Relaxed point defects in LuB3C3 (P-62m)

Each is one defect in a periodic cell, named by the atoms that it adds and removes. Nearby atoms may have rearranged, and its site needn't be the most stable one. Unless it was free, the lattice is the bulk crystal's, which may come from another functional.

One C vacancy (B36C35Lu12, charge +2), loosely relaxed in r2SCAN:
83
Lattice="9.4346 0 -3.9656 -4.7173 8.1706 -3.9656 4.7173 8.1706 3.9656" pbc="T T T"
B 6.257 5.465 -5.946
B 3.914 6.778 -5.937
C 5.539 6.834 -5.94
B 1.627 8.168 -5.916
C 3.176 8.17 -5.935
B 6.286 8.167 -5.939
C 5.541 9.501 -5.942
B 3.916 9.559 -5.94
B 6.259 10.869 -5.935
Lu -0.087 8.17 -3.974
Lu 9.334 8.179 -3.961
Lu 7.067 4.044 -3.948
Lu 4.7 8.175 -3.923
Lu 7.061 12.299 -3.935
C 5.499 1.342 -1.953
B 3.909 1.403 -1.986
B 1.552 2.669 -1.976
C 3.138 2.736 -1.967
B 6.27 2.671 -1.971
C 7.866 2.727 -1.974
B -0.731 4.041 -1.982
C 0.802 4.076 -1.978
B 3.981 4.078 -1.98
C 5.522 4.081 -1.999
B 8.699 4.079 -1.987
C 10.24 4.08 -1.979
C -1.596 5.398 -1.976
C 3.125 5.431 -1.973
C 7.85 5.424 -2.005
B 1.548 5.462 -1.986
B 6.26 5.486 -1.999
B 10.98 5.49 -1.996
B -0.69 6.549 -1.987
C 0.775 6.839 -1.999
B 3.898 6.761 -1.961
C 5.485 6.819 -1.971
B 8.614 6.759 -1.99
C 10.205 6.82 -2.024
B 1.622 8.168 -1.983
C 3.146 8.168 -1.964
B 6.33 8.168 -1.965
C 7.87 8.169 -1.984
B 11.046 8.167 -2.027
C 0.78 9.5 -1.993
C 5.483 9.517 -1.973
C 10.204 9.515 -2.029
B 3.897 9.576 -1.967
B 8.615 9.576 -1.988
B -0.679 9.799 -1.982
B 6.259 10.848 -1.982
B 10.978 10.845 -2.004
C -1.593 10.941 -1.968
B 1.549 10.877 -1.996
C 3.127 10.909 -1.992
C 7.849 10.912 -1.988
B -0.728 12.299 -1.974
C 0.805 12.265 -1.988
B 3.981 12.262 -1.992
C 5.522 12.257 -1.975
B 8.699 12.255 -1.983
C 10.24 12.256 -1.996
C 3.139 13.606 -1.988
C 7.868 13.609 -1.967
B 1.555 13.671 -1.985
B 6.271 13.665 -1.954
B 3.911 14.936 -1.989
C 5.499 14.997 -1.948
Lu 2.366 4.088 -0.015
Lu 7.082 4.115 -0.016
Lu 4.708 8.167 0.012
Lu 9.461 8.175 -0.004
Lu 7.092 12.232 -0.003
Lu 2.369 12.255 -0.018
C 3.128 5.442 1.983
B 3.902 6.77 1.982
C 5.492 6.827 1.993
C 3.152 8.169 1.976
B 6.341 8.17 1.979
C 7.881 8.171 1.969
C 5.49 9.515 1.984
B 3.902 9.567 1.974
C 3.127 10.896 1.97
Lu 4.703 8.177 3.937

One C vacancy (B36C35Lu12, charge +1, atomic moments summing to 0.5 μB), loosely relaxed in r2SCAN:
83
Lattice="9.4346 0 -3.9656 -4.7173 8.1706 -3.9656 4.7173 8.1706 3.9656" pbc="T T T"
B 6.254 5.459 -5.943
B 3.925 6.774 -5.94
C 5.549 6.829 -5.939
B 1.632 8.168 -5.919
C 3.182 8.169 -5.938
B 6.324 8.167 -5.939
C 5.55 9.505 -5.943
B 3.928 9.562 -5.941
B 6.255 10.874 -5.942
Lu 7.056 4.055 -3.954
Lu -0.074 8.191 -3.968
Lu 9.348 8.171 -3.963
Lu 4.724 8.173 -3.945
Lu 7.06 12.276 -3.944
C 5.502 1.344 -1.964
B 3.911 1.401 -1.999
B 1.551 2.674 -1.98
C 3.137 2.735 -1.976
B 6.274 2.673 -1.969
C 7.87 2.73 -1.976
B -0.737 4.048 -1.983
C 0.798 4.081 -1.986
B 3.976 4.08 -1.978
C 5.518 4.081 -1.987
B 8.695 4.086 -1.991
C 10.234 4.089 -1.982
C -1.604 5.402 -1.979
C 3.121 5.436 -1.976
C 7.848 5.431 -1.999
B 1.54 5.471 -1.99
B 6.259 5.486 -1.992
B 10.979 5.491 -1.99
B -0.718 6.578 -1.998
C 0.762 6.846 -1.997
B 3.896 6.767 -1.972
C 5.484 6.82 -1.973
B 8.616 6.765 -1.979
C 10.204 6.823 -2.009
B 1.611 8.168 -1.984
C 3.145 8.17 -1.974
B 6.33 8.167 -1.971
C 7.871 8.168 -1.963
B 11.049 8.168 -2.017
C 0.765 9.497 -1.983
C 5.483 9.517 -1.973
C 10.204 9.513 -2.017
B 3.897 9.569 -1.977
B 8.617 9.569 -1.979
B -0.712 9.764 -1.972
B 6.259 10.847 -1.979
B 10.978 10.844 -2.001
C -1.601 10.937 -1.977
B 1.543 10.87 -1.993
C 3.123 10.905 -1.989
C 7.848 10.905 -1.985
B 8.695 12.248 -1.985
C 10.234 12.247 -1.99
B -0.735 12.292 -1.98
C 0.8 12.26 -1.991
B 3.978 12.258 -1.986
C 5.52 12.256 -1.974
C 3.138 13.605 -1.987
C 7.87 13.606 -1.973
B 1.553 13.665 -1.987
B 6.274 13.664 -1.962
B 3.913 14.937 -1.989
C 5.502 14.996 -1.954
Lu 0.021 0.004 -0.006
Lu 2.35 4.096 -0.007
Lu 7.088 4.11 -0.013
Lu 4.721 8.17 0.007
Lu 9.469 8.167 -0.002
Lu 7.091 12.24 -0.005
Lu 2.354 12.263 -0.013
C 3.129 5.442 1.982
B 3.906 6.771 1.988
C 5.495 6.824 1.99
C 3.156 8.169 1.982
B 6.341 8.169 1.98
C 7.883 8.171 1.956
C 5.494 9.516 1.984
B 3.906 9.565 1.983
C 3.128 10.897 1.974

One Lu vacancy (B36C36Lu11, charge -3), relaxed in r2SCAN:
83
Lattice="9.4346 0 -3.9656 -4.7173 8.1706 -3.9656 4.7173 8.1706 3.9656" pbc="T T T"
B 3.925 9.544 -5.953
B 6.259 5.503 -5.908
B 3.926 6.794 -5.942
B 1.637 8.17 -5.907
B 6.307 8.168 -5.94
B 6.259 10.837 -5.912
C 5.5 6.815 -5.814
C 3.152 8.171 -5.836
C 5.5 9.526 -5.834
Lu 2.363 4.082 -3.966
Lu 7.072 4.091 -3.98
Lu 0.017 8.175 -3.971
Lu 4.712 8.179 -3.979
Lu 9.437 8.165 -3.96
Lu 7.064 12.243 -3.975
B 3.908 1.396 -1.978
C 5.495 1.354 -1.984
B 1.544 2.671 -2.022
C 3.142 2.738 -1.98
B 6.276 2.683 -2.001
C 7.86 2.728 -2.019
B -0.741 4.08 -1.988
C 0.802 4.091 -1.988
B 3.975 4.084 -1.971
C 5.518 4.087 -1.987
B 8.692 4.078 -2.001
C 10.233 4.089 -1.991
C -1.576 5.436 -1.987
C 3.138 5.435 -1.97
C 7.854 5.435 -1.984
B 1.552 5.483 -1.971
B 6.266 5.489 -1.987
B 10.99 5.485 -1.981
B -0.811 6.774 -1.995
C 0.78 6.823 -1.976
B 3.914 6.776 -1.98
C 5.496 6.823 -1.981
B 8.628 6.771 -1.966
C 10.21 6.818 -1.973
C -1.566 8.171 -2.014
B 1.623 8.17 -1.977
C 3.162 8.17 -1.982
B 6.327 8.169 -1.978
C 7.876 8.17 -1.967
B 11.067 8.17 -2.016
C 0.78 9.519 -1.973
C 5.496 9.517 -1.98
C 10.209 9.523 -1.98
B -0.811 9.565 -1.988
B 3.914 9.564 -1.977
B 8.629 9.568 -1.967
B 6.266 10.85 -1.982
C -1.575 10.906 -1.977
B 1.552 10.857 -1.975
C 3.139 10.905 -1.972
C 7.854 10.906 -1.981
B 10.99 10.853 -1.986
B -0.742 12.259 -1.98
C 0.8 12.252 -1.997
B 3.974 12.256 -1.976
C 5.518 12.254 -1.981
B 8.692 12.261 -2
C 10.233 12.254 -1.99
C 3.142 13.604 -1.995
C 7.86 13.613 -2.019
B 1.544 13.67 -2.034
B 6.275 13.656 -1.993
B 3.907 14.944 -1.975
C 5.495 14.988 -1.972
Lu 2.341 4.043 0.01
Lu 7.076 4.085 -0.006
Lu 4.714 8.175 0.022
Lu 9.477 8.166 0.014
Lu 2.332 12.305 0.005
C 5.501 6.814 1.871
C 3.149 8.171 1.859
C 5.501 9.529 1.861
C 3.141 5.441 2.009
B 3.923 6.794 1.98
B 6.307 8.171 1.983
C 7.87 8.171 2.012
B 3.923 9.547 1.976
C 3.14 10.902 2.003

One B vacancy (B35C36Lu12, charge -3), loosely relaxed in r2SCAN:
83
Lattice="9.4346 0 -3.9656 -4.7173 8.1706 -3.9656 4.7173 8.1706 3.9656" pbc="T T T"
B 6.22 5.459 -5.973
B 1.643 8.17 -6.03
B 6.219 10.888 -5.968
B 3.856 6.731 -5.776
B 3.853 9.613 -5.771
C 3.145 8.174 -5.72
C 5.397 6.638 -5.53
C 5.394 9.718 -5.51
Lu 9.287 8.168 -4.082
Lu 6.986 4.151 -4.04
Lu 0.207 8.174 -4.045
Lu 4.873 8.167 -3.96
Lu 6.986 12.188 -4.029
Lu -3.543 8.208 -3.147
C -1.455 8.167 -2.354
B -0.791 6.766 -2.152
C 5.492 1.355 -2.121
B 6.244 2.702 -2.084
C 7.809 2.767 -2.077
B 8.656 4.103 -2.093
C 10.203 4.132 -2.124
C -1.592 5.433 -2.088
C 7.825 5.45 -2.052
B 10.968 5.509 -2.053
B 8.605 6.777 -2.057
C 10.185 6.833 -2.089
B 11.04 8.168 -2.079
C 10.186 9.508 -2.097
B -0.796 9.568 -2.148
B 8.609 9.563 -2.056
B 10.973 10.829 -2.067
C -1.598 10.908 -2.092
C 7.828 10.892 -2.051
B 8.661 12.237 -2.091
C 10.208 12.214 -2.131
C 3.13 13.606 -2.056
B 6.245 13.636 -2.076
C 7.811 13.576 -2.072
C 5.494 14.986 -2.115
B 3.904 1.39 -2.041
B 1.536 2.668 -1.986
C 3.13 2.733 -2.037
B -0.757 4.071 -2.017
C 0.793 4.078 -2.045
B 3.958 4.088 -2.029
C 5.494 4.099 -2.027
C 3.134 5.436 -2.013
B 1.554 5.476 -2.026
B 6.243 5.501 -1.971
C 0.792 6.808 -2.001
B 1.627 8.168 -1.952
C 7.85 8.171 -2.008
C 0.789 9.53 -1.995
B 6.244 10.838 -1.972
B 1.551 10.861 -2.02
C 3.132 10.902 -2.014
B 3.958 12.25 -2.036
C 5.493 12.242 -2.022
B -0.76 12.264 -2.014
C 0.79 12.258 -2.045
B 1.534 13.667 -2.007
B 3.903 14.947 -2.042
B 3.907 6.783 -1.888
C 3.16 8.169 -1.866
B 3.905 9.555 -1.893
C 5.485 6.827 -1.794
B 6.312 8.168 -1.822
C 5.485 9.516 -1.799
Lu 9.441 8.166 -0.075
Lu 2.347 4.102 -0.027
Lu 7.065 4.073 -0.045
Lu 2.351 12.264 -0.032
Lu 7.069 12.252 -0.04
Lu 4.678 8.188 0.148
C 3.122 5.446 2.029
C 3.133 8.167 2.037
C 7.869 8.168 1.997
C 3.124 10.892 2.023
C 5.488 6.823 2.128
B 6.307 8.165 2.119
C 5.487 9.509 2.148
B 3.902 6.8 2.166
B 3.903 9.533 2.174

One B vacancy (B35C36Lu12, charge -1), loosely relaxed in r2SCAN:
83
Lattice="9.4346 0 -3.9656 -4.7173 8.1706 -3.9656 4.7173 8.1706 3.9656" pbc="T T T"
C 5.443 6.638 -6.005
B 3.88 6.758 -6.002
B 1.643 8.174 -5.988
C 3.188 8.182 -6.009
B 3.859 9.622 -5.967
C 5.415 9.686 -5.957
B 6.231 10.918 -5.97
B 6.256 5.416 -5.916
Lu 5.102 8.187 -4.255
Lu 0.051 8.166 -4.003
Lu 7.044 12.251 -3.978
Lu 7.066 4.074 -3.924
Lu -4.284 8.21 -3.7
B 3.898 6.796 -2.092
C 3.141 8.17 -2.083
B 3.896 9.545 -2.081
B 3.914 1.401 -1.988
C 5.502 1.354 -2
B 1.553 2.671 -1.985
C 3.139 2.738 -1.978
C 0.8 4.072 -1.982
B 3.957 4.101 -1.989
C 10.216 4.153 -2.007
C 3.117 5.45 -2.037
B 1.527 5.477 -2.01
B 6.245 5.507 -1.952
B 10.988 5.519 -1.983
B -0.871 6.753 -1.987
C 0.755 6.82 -1.998
C 5.48 6.837 -2.003
B 8.616 6.781 -1.99
C 10.209 6.84 -1.983
C -1.495 8.149 -2.007
B 1.592 8.166 -2.014
B 6.313 8.171 -1.991
C 7.864 8.175 -2.019
B 11.067 8.171 -1.965
C 0.744 9.506 -1.992
C 5.48 9.509 -2.014
C 10.212 9.506 -1.99
B -0.893 9.571 -1.995
B 8.621 9.565 -2.01
B 6.251 10.84 -2.001
C -1.598 10.937 -1.997
B 1.517 10.856 -1.968
C 3.116 10.889 -1.988
C 7.84 10.891 -2.001
B 3.958 12.244 -1.962
C 5.504 12.242 -1.99
B 8.682 12.232 -1.983
B -0.751 12.269 -1.969
B 6.257 13.643 -1.987
C 7.841 13.572 -1.988
B 3.916 14.937 -1.98
C 5.508 14.991 -2.002
B 6.241 2.708 -1.941
C 7.814 2.784 -1.918
B -0.742 4.057 -1.937
C 5.492 4.106 -1.945
B 8.674 4.119 -1.941
C -1.582 5.388 -1.938
C 7.835 5.461 -1.938
B 10.997 10.822 -1.93
C 10.226 12.191 -1.933
C 0.792 12.26 -1.93
C 3.141 13.602 -1.934
B 1.551 13.662 -1.941
Lu 2.357 4.12 -0.001
Lu 7.042 4.12 0.025
Lu 0.025 8.16 0.014
Lu 4.671 8.168 -0.011
Lu 9.421 8.17 -0.011
Lu 2.356 12.225 0.029
Lu 7.064 12.224 -0.005
B 6.337 8.164 1.939
C 3.14 5.453 2.01
C 5.508 6.826 1.967
C 3.173 8.168 2.039
C 7.885 8.169 1.982
C 5.511 9.505 1.956
B 3.929 6.793 2.057
B 3.931 9.537 2.062
C 3.146 10.88 2.059

One B vacancy (B35C36Lu12, charge -2, atomic moments summing to 0.7 μB), loosely relaxed in r2SCAN:
83
Lattice="9.4346 0 -3.9656 -4.7173 8.1706 -3.9656 4.7173 8.1706 3.9656" pbc="T T T"
B 6.263 5.454 -5.975
B 1.63 8.177 -6.033
B 6.217 10.881 -5.95
B 3.846 6.788 -5.846
C 3.141 8.191 -5.774
B 3.847 9.619 -5.803
C 5.372 6.599 -5.628
C 5.379 9.689 -5.563
Lu 7.016 4.129 -4.007
Lu 0.171 8.158 -4.049
Lu 4.871 8.168 -3.962
Lu 7.011 12.208 -4.017
Lu -3.58 8.263 -3.261
C -1.498 8.143 -2.316
C 5.486 1.359 -2.106
B 6.238 2.705 -2.065
C 7.805 2.775 -2.052
B 8.66 4.109 -2.059
C 10.206 4.127 -2.087
C -1.579 5.416 -2.076
B -0.804 6.763 -2.142
B 8.607 6.781 -2.058
C 10.189 6.834 -2.084
B 11.045 8.171 -2.074
C 10.193 9.514 -2.097
B -0.822 9.554 -2.14
B 8.614 9.572 -2.062
C -1.604 10.899 -2.077
B 8.673 12.248 -2.056
C 10.218 12.22 -2.087
B 6.254 13.648 -2.052
C 5.494 14.989 -2.108
B 3.902 1.393 -2.032
B 1.54 2.666 -1.968
C 3.13 2.735 -2.018
B -0.751 4.062 -2.004
C 0.796 4.074 -2.029
B 3.958 4.091 -2.017
C 5.492 4.103 -2.019
C 3.13 5.438 -2.01
B 1.548 5.475 -2.022
B 6.244 5.505 -1.973
C 7.828 5.455 -2.035
B 10.968 5.508 -2.034
C 0.785 6.808 -2.015
B 1.622 8.166 -1.983
C 7.855 8.178 -2.024
C 0.777 9.519 -2.031
B 6.25 10.844 -1.977
B 10.984 10.833 -2.037
B 1.541 10.854 -2.031
C 3.131 10.901 -2.014
C 7.835 10.902 -2.04
C 5.504 12.247 -2.019
B -0.76 12.257 -2.007
C 0.789 12.251 -2.025
B 3.964 12.254 -2.031
C 3.13 13.603 -2.035
C 7.829 13.583 -2.031
B 1.535 13.662 -1.988
B 3.903 14.942 -2.042
B 3.904 6.785 -1.907
C 3.158 8.172 -1.901
B 3.904 9.558 -1.91
C 5.484 6.832 -1.824
B 6.315 8.174 -1.843
C 5.486 9.519 -1.826
Lu -0.113 8.166 -0.111
Lu 9.436 8.173 -0.076
Lu 2.347 4.108 -0.015
Lu 7.062 4.087 -0.037
Lu 2.358 12.225 -0.038
Lu 7.07 12.24 -0.021
Lu 4.672 8.184 0.134
C 3.123 5.442 2.033
C 3.137 8.164 2.043
C 7.869 8.166 1.991
C 3.132 10.885 2.042
C 5.489 6.82 2.113
B 6.311 8.159 2.094
B 3.903 6.795 2.16
B 3.907 9.527 2.179
C 5.492 9.504 2.153

One interstitial C atom (B36C37Lu12, charge +2), loosely relaxed in r2SCAN:
85
Lattice="9.4346 0 -3.9656 -4.7173 8.1706 -3.9656 4.7173 8.1706 3.9656" pbc="T T T"
B 1.639 8.172 -6.054
B 6.26 5.474 -5.962
B 3.892 6.766 -5.897
C 5.473 6.802 -5.882
C 3.165 8.172 -5.928
B 6.228 8.172 -5.896
C 5.469 9.543 -5.891
B 3.89 9.578 -5.909
B 6.256 10.869 -5.934
C 7.801 8.172 -5.312
Lu 0.123 8.177 -4.115
Lu 2.361 4.077 -3.957
Lu 7.083 4.073 -3.969
Lu -4.654 8.173 -3.968
Lu 4.738 8.187 -3.886
Lu 7.071 12.266 -3.939
C -1.691 8.168 -2.694
C 5.504 1.359 -2.075
B 3.909 14.934 -2.053
C 5.504 14.987 -2.072
B 3.908 1.414 -2.046
B 1.553 2.691 -1.957
C 3.139 2.744 -1.965
B 6.265 2.692 -2.019
C 7.85 2.743 -1.995
B -0.74 4.08 -2.005
C 0.794 4.096 -1.973
B 3.977 4.094 -1.975
C 5.515 4.091 -2.022
B 8.697 4.089 -2.001
C 10.238 4.089 -1.985
C -1.589 5.435 -2.014
C 3.13 5.443 -1.966
C 7.858 5.435 -2.018
B 1.545 5.491 -1.983
B 6.27 5.491 -2.008
B 10.992 5.488 -1.967
B -0.777 6.718 -2.006
C 0.772 6.84 -2.015
B 8.628 6.765 -1.981
B 1.619 8.172 -2.009
C 7.886 8.171 -1.996
C 0.771 9.502 -2.023
C 10.227 9.529 -1.955
B -0.782 9.619 -1.997
B 8.629 9.576 -1.99
C -1.592 10.908 -1.972
B 1.542 10.851 -2.017
C 3.13 10.901 -2.004
B 6.267 10.85 -1.959
C 7.857 10.907 -1.967
B 10.992 10.857 -2.006
C 0.793 12.249 -2.009
B -0.744 12.26 -1.973
B 3.977 12.25 -2.008
C 5.515 12.252 -1.972
B 8.696 12.255 -1.972
C 10.238 12.258 -2.018
C 3.139 13.603 -2.02
C 7.851 13.601 -1.958
B 1.554 13.655 -2
B 6.266 13.653 -1.978
B 3.907 6.768 -1.939
C 5.497 6.822 -1.932
C 10.227 6.818 -1.933
C 3.153 8.172 -1.947
B 6.348 8.169 -1.933
B 11.079 8.175 -1.907
C 5.497 9.52 -1.928
B 3.906 9.574 -1.941
Lu 2.362 4.102 0.004
Lu 7.07 4.089 -0.026
Lu 4.717 8.166 0.034
Lu 9.423 8.18 -0.025
Lu 2.361 12.25 -0.032
Lu 0.149 8.17 0.106
C 7.881 8.176 1.908
C 3.141 5.436 1.998
B 3.914 6.767 2.029
C 5.507 6.819 2.028
C 3.172 8.172 2.043
B 6.35 8.174 2
C 5.506 9.528 2.023
B 3.915 9.576 2.014
C 3.142 10.908 1.957

One interstitial C atom (B36C37Lu12, charge -2), loosely relaxed in r2SCAN:
85
Lattice="9.4346 0 -3.9656 -4.7173 8.1706 -3.9656 4.7173 8.1706 3.9656" pbc="T T T"
B 6.251 5.465 -5.965
B 3.899 6.75 -5.961
C 5.459 6.782 -5.965
B 1.635 8.168 -6.009
C 3.171 8.169 -5.972
B 6.337 8.168 -5.965
B 3.901 9.583 -5.962
C 5.461 9.556 -5.972
B 6.25 10.869 -5.96
C 7.755 8.166 -5.188
Lu 2.343 4.108 -3.961
Lu 7.076 4.118 -3.974
Lu 0.153 8.185 -3.991
Lu 4.876 8.164 -4.037
Lu 2.349 12.249 -3.958
Lu 7.074 12.227 -3.967
Lu -4.584 8.173 -3.923
C -1.661 8.167 -2.723
B 3.909 1.395 -1.999
C 5.5 1.351 -2.04
B 1.547 2.687 -1.998
C 3.136 2.743 -1.979
B 6.263 2.689 -1.999
C 7.842 2.748 -1.981
B -0.756 4.102 -1.99
C 0.793 4.088 -1.989
B 3.969 4.091 -1.984
C 5.513 4.095 -1.982
B 8.686 4.093 -1.976
C 10.227 4.097 -1.986
C -1.608 5.427 -1.996
C 3.127 5.446 -1.998
C 7.851 5.437 -1.972
B 1.527 5.505 -1.985
B 6.268 5.491 -1.973
B 10.987 5.489 -1.959
B -0.884 6.835 -1.987
C 0.762 6.848 -1.966
B 3.916 6.775 -2.02
C 5.502 6.828 -1.969
B 1.632 8.164 -1.98
C 3.171 8.168 -2.037
B 6.347 8.166 -1.953
B -0.877 9.509 -1.973
C 0.765 9.491 -1.962
C 5.499 9.511 -1.977
B 3.916 9.561 -2.024
B 1.529 10.831 -1.982
B 6.269 10.843 -1.969
B 10.984 10.842 -1.958
C -1.605 10.908 -1.988
C 3.129 10.893 -1.992
C 7.851 10.899 -1.964
B -0.751 12.231 -1.986
C 0.799 12.249 -1.991
B 3.969 12.244 -1.979
C 5.513 12.243 -1.984
B 8.686 12.24 -1.98
C 10.226 12.237 -1.992
B 1.55 13.648 -1.992
C 3.135 13.597 -1.974
B 6.26 13.646 -2.001
C 7.841 13.587 -1.989
B 3.911 14.941 -1.987
C 5.5 14.987 -2.027
B 8.63 6.773 -1.946
C 10.219 6.82 -1.902
C 7.891 8.17 -1.918
B 11.068 8.166 -1.898
C 10.22 9.511 -1.908
B 8.629 9.558 -1.944
Lu 2.348 4.088 -0.007
Lu 0.133 8.164 0.043
Lu 4.684 8.179 -0.005
Lu 9.407 8.176 0.018
Lu 2.342 12.243 0.001
C 5.504 6.823 1.946
B 6.347 8.167 1.941
C 7.892 8.169 1.943
C 5.505 9.514 1.941
C 3.136 5.427 2.001
B 3.918 6.764 1.998
C 3.173 8.167 2.012
B 3.919 9.569 1.997
C 3.136 10.905 2

One interstitial C atom (B36C37Lu12, charge +1, atomic moments summing to 0.6 μB), loosely relaxed in r2SCAN:
85
Lattice="9.4346 0 -3.9656 -4.7173 8.1706 -3.9656 4.7173 8.1706 3.9656" pbc="T T T"
B 6.251 5.48 -5.962
B 1.637 8.171 -6.046
B 3.893 6.761 -5.917
C 5.462 6.797 -5.901
C 3.164 8.172 -5.937
B 6.269 8.169 -5.909
C 5.46 9.546 -5.906
B 3.891 9.581 -5.926
B 6.251 10.862 -5.939
C 7.779 8.18 -5.283
Lu 0.14 8.176 -4.101
Lu 2.358 4.081 -3.961
Lu 7.078 4.09 -3.97
Lu -4.637 8.178 -3.935
Lu 4.764 8.178 -3.939
Lu 7.063 12.259 -3.941
C -1.693 8.17 -2.707
C 5.502 1.358 -2.078
C 5.501 14.987 -2.065
B 3.909 1.41 -2.036
B 1.552 2.687 -1.965
C 3.139 2.746 -1.969
B 6.264 2.691 -2.019
C 7.847 2.748 -1.993
B -0.74 4.091 -2
C 0.797 4.095 -1.97
B 3.976 4.095 -1.98
C 5.516 4.096 -2.008
B 8.696 4.09 -1.995
C 10.238 4.09 -1.988
C -1.592 5.446 -2.009
C 3.128 5.445 -1.97
C 7.857 5.438 -2.002
B 1.54 5.497 -1.98
B 6.268 5.495 -1.99
B 10.993 5.489 -1.963
B -0.798 6.756 -2.007
C 0.766 6.845 -2.011
B 3.909 6.773 -1.956
B 8.631 6.767 -1.978
B 1.622 8.172 -2.007
C 3.159 8.172 -1.966
C 7.891 8.172 -1.986
C 0.767 9.498 -2.013
B -0.802 9.583 -1.988
B 3.909 9.57 -1.964
B 8.631 9.574 -1.978
B 1.538 10.843 -2.007
B 6.267 10.846 -1.958
C -1.592 10.899 -1.972
C 3.128 10.899 -2.001
C 7.856 10.906 -1.964
B 10.994 10.854 -1.992
B -0.742 12.25 -1.972
C 0.797 12.249 -2
B 3.976 12.246 -2.003
C 5.516 12.25 -1.972
B 8.696 12.253 -1.974
C 10.238 12.254 -2.015
C 3.137 13.598 -2.016
C 7.846 13.595 -1.967
B 1.552 13.656 -1.999
B 6.264 13.651 -1.99
B 3.91 14.932 -2.039
C 5.499 6.828 -1.936
C 10.228 6.821 -1.929
B 6.348 8.169 -1.942
B 11.085 8.171 -1.902
C 5.497 9.516 -1.937
C 10.228 9.524 -1.949
Lu 2.364 4.102 0.006
Lu 7.071 4.09 -0.023
Lu 4.71 8.173 0.029
Lu 9.414 8.181 -0.017
Lu 2.361 12.258 -0.024
Lu 0.154 8.169 0.101
C 7.888 8.174 1.925
C 3.142 5.43 2.005
B 3.919 6.764 2.032
C 5.506 6.822 2.008
C 3.18 8.173 2.049
B 6.351 8.172 1.983
C 5.506 9.522 2.001
B 3.92 9.578 2.02
C 3.142 10.914 1.972

One interstitial C atom (B36C37Lu12, charge -1, atomic moments summing to 0.6 μB), loosely relaxed in r2SCAN:
85
Lattice="9.4346 0 -3.9656 -4.7173 8.1706 -3.9656 4.7173 8.1706 3.9656" pbc="T T T"
B 6.246 5.472 -5.961
B 3.895 6.749 -5.961
C 5.454 6.782 -5.958
B 1.637 8.167 -6.021
C 3.168 8.169 -5.973
B 6.317 8.164 -5.96
B 3.895 9.585 -5.962
C 5.453 9.553 -5.965
B 6.246 10.861 -5.963
C 7.748 8.176 -5.209
Lu 7.074 4.113 -3.966
Lu 0.166 8.19 -4.027
Lu 4.844 8.166 -4.028
Lu 2.347 12.249 -3.963
Lu 7.067 12.233 -3.967
Lu -4.608 8.176 -3.923
C -1.673 8.168 -2.706
B 3.909 1.4 -2.002
C 5.5 1.352 -2.046
B 1.548 2.684 -1.997
C 3.136 2.743 -1.983
B 6.26 2.69 -2
C 7.84 2.751 -1.979
B -0.748 4.098 -1.986
C 0.795 4.09 -1.991
B 3.97 4.092 -1.987
C 5.513 4.097 -1.981
B 8.689 4.091 -1.978
C 10.231 4.094 -1.995
C -1.601 5.44 -1.99
C 3.125 5.444 -1.998
C 7.852 5.438 -1.971
B 1.531 5.5 -1.987
B 6.266 5.493 -1.97
B 10.989 5.488 -1.965
B -0.846 6.804 -1.982
C 0.76 6.845 -1.972
B 3.912 6.775 -2.013
C 5.499 6.83 -1.969
B 1.624 8.167 -1.983
C 3.164 8.168 -2.027
B 6.346 8.166 -1.958
B -0.849 9.53 -1.973
C 0.762 9.493 -1.967
C 5.497 9.51 -1.976
B 3.912 9.561 -2.014
B 1.53 10.834 -1.98
B 6.266 10.841 -1.976
B 10.988 10.845 -1.957
C -1.6 10.9 -1.99
C 3.126 10.893 -1.987
C 7.852 10.898 -1.975
B -0.749 12.235 -1.987
C 0.796 12.247 -1.985
B 3.97 12.242 -1.981
C 5.512 12.243 -1.989
B 8.69 12.242 -1.985
C 10.231 12.241 -1.989
C 3.134 13.595 -1.978
B 6.259 13.646 -2.004
C 7.84 13.585 -1.993
B 1.549 13.651 -1.989
B 3.909 14.935 -1.991
C 5.499 14.986 -2.03
B 8.63 6.77 -1.942
C 10.224 6.82 -1.901
C 7.892 8.17 -1.931
B 11.077 8.167 -1.888
C 10.224 9.514 -1.91
B 8.63 9.562 -1.95
Lu 2.351 4.087 -0.007
Lu 4.691 8.176 -0.002
Lu 9.416 8.172 0.014
Lu 2.343 12.25 0.002
Lu 7.066 12.263 -0.007
Lu 0.143 8.164 0.078
B 6.349 8.167 1.949
C 5.504 9.514 1.946
C 3.138 5.426 1.992
B 3.92 6.762 2
C 5.505 6.823 1.954
C 3.178 8.168 2.017
C 7.893 8.17 1.953
B 3.92 9.572 2.001
C 3.139 10.911 2.002
